Relaxed crystal structures

Sr3AuSn3 (C2/m), relaxed in r2SCAN:
{"group": "C2/m", "cell": {"a": 11.806, "b": 4.917, "c": 16.062, "beta": 110.65}, "sites": [["Sr", "4i", 0.0453, 0, 0.3858], ["Sr", "4i", 0.0975, 0, 0.9203], ["Sr", "4i", 0.2477, 0, 0.2343], ["Au", "4i", 0.2437, 0, 0.611], ["Sn", "4i", 0.3652, 0, 0.4614], ["Sn", "4i", 0.3867, 0, 0.9232], ["Sn", "4i", 0.4591, 0, 0.7655]]}

SrSn2Bi (P4/mmm), relaxed in r2SCAN:
{"group": "P4/mmm", "cell": {"a": 4.837, "c": 5.121}, "sites": [["Sr", "1a", 0, 0, 0], ["Bi", "1c", 0.5, 0.5, 0], ["Sn", "2e", 0, 0.5, 0.5]]}

SrAlSn (P-6m2), relaxed in r2SCAN:
{"group": "P-6m2", "cell": {"a": 4.57, "c": 9.717}, "sites": [["Sr", "1a", 0, 0, 0], ["Sr", "1b", 0, 0, 0.5], ["Al", "2h", "1/3", "2/3", 0.2933], ["Sn", "2i", "2/3", "1/3", 0.2323]]}

SrGaSn (P3m1), relaxed in LDA:
{"group": "P3m1", "cell": {"a": 4.437, "c": 4.707}, "sites": [["Sr", "1a", 0, 0, 0], ["Ga", "1b", "1/3", "2/3", 0.5983], ["Sn", "1c", "2/3", "1/3", 0.4543]]}

SrAlSn (P-3m1), relaxed in r2SCAN:
{"group": "P-3m1", "cell": {"a": 4.573, "c": 9.744}, "sites": [["Sr", "1a", 0, 0, 0], ["Sr", "1b", 0, 0, 0.5], ["Al", "2d", "1/3", "2/3", 0.2658], ["Sn", "2d", "1/3", "2/3", 0.7622]]}

SrGaSn (P-6m2), relaxed in LDA:
{"group": "P-6m2", "cell": {"a": 4.455, "c": 9.295}, "sites": [["Sr", "1a", 0, 0, 0], ["Sr", "1b", 0, 0, 0.5], ["Ga", "2h", "1/3", "2/3", 0.3157], ["Sn", "2i", "2/3", "1/3", 0.2313]]}

SrPbSn2 (R-3m), relaxed in r2SCAN:
{"group": "R-3m", "cell": {"a": 7.084, "c": 25.253}, "sites": [["Sr", "3a", 0, 0, 0], ["Sr", "6c", 0, 0, 0.214], ["Pb", "9e", 0.5, 0, 0], ["Sn", "18h", 0.4766, 0.5234, 0.2225]]}

SrAlSn (Imm2), relaxed in r2SCAN:
{"group": "Imm2", "cell": {"a": 4.6, "b": 9.444, "c": 7.959}, "sites": [["Sr", "2a", 0, 0, 0], ["Sr", "2b", 0, 0.5, 0.0382], ["Al", "4d", 0, 0.1901, 0.3461], ["Sn", "4d", 0, 0.2515, 0.6796]]}

Sr2AlSn3 (P3m1), relaxed in r2SCAN:
{"group": "P3m1", "cell": {"a": 4.551, "c": 10.559}, "sites": [["Sr", "1a", 0, 0, 0], ["Sr", "1a", 0, 0, 0.4746], ["Al", "1b", "1/3", "2/3", 0.2691], ["Sn", "1c", "2/3", "1/3", 0.2129], ["Sn", "1c", "2/3", "1/3", 0.6813], ["Sn", "1b", "1/3", "2/3", 0.7979]]}

Sr2AlSn3 (R3m), relaxed in r2SCAN:
{"group": "R3m", "cell": {"a": 4.529, "c": 32.776}, "sites": [["Sr", "3a", 0, 0, 0], ["Sr", "3a", 0, 0, 0.1538], ["Al", "3a", 0, 0, 0.4204], ["Sn", "3a", 0, 0, 0.7355], ["Sn", "3a", 0, 0, 0.8905], ["Sn", "3a", 0, 0, 0.2637]]}

SrGaSn (P63mc), relaxed in LDA:
{"group": "P6_3mc", "cell": {"a": 4.426, "c": 9.461}, "sites": [["Sr", "2a", 0, 0, 0], ["Ga", "2b", "1/3", "2/3", 0.3031], ["Sn", "2b", "1/3", "2/3", 0.7241]]}

SrAlSn (P63mc), relaxed in LDA:
{"group": "P6_3mc", "cell": {"a": 4.498, "c": 9.373}, "sites": [["Sr", "2a", 0, 0, 0], ["Al", "2b", "1/3", "2/3", 0.2838], ["Sn", "2b", "1/3", "2/3", 0.7264]]}

SrAlSn (P3m1), relaxed in LDA:
{"group": "P3m1", "cell": {"a": 4.506, "c": 13.93}, "sites": [["Sr", "1a", 0, 0, 0], ["Sr", "1a", 0, 0, 0.3278], ["Sr", "1a", 0, 0, 0.6571], ["Al", "1b", "1/3", "2/3", 0.1996], ["Al", "1b", "1/3", "2/3", 0.4544], ["Al", "1b", "1/3", "2/3", 0.8518], ["Sn", "1c", "2/3", "1/3", 0.1535], ["Sn", "1c", "2/3", "1/3", 0.5036], ["Sn", "1c", "2/3", "1/3", 0.8132]]}
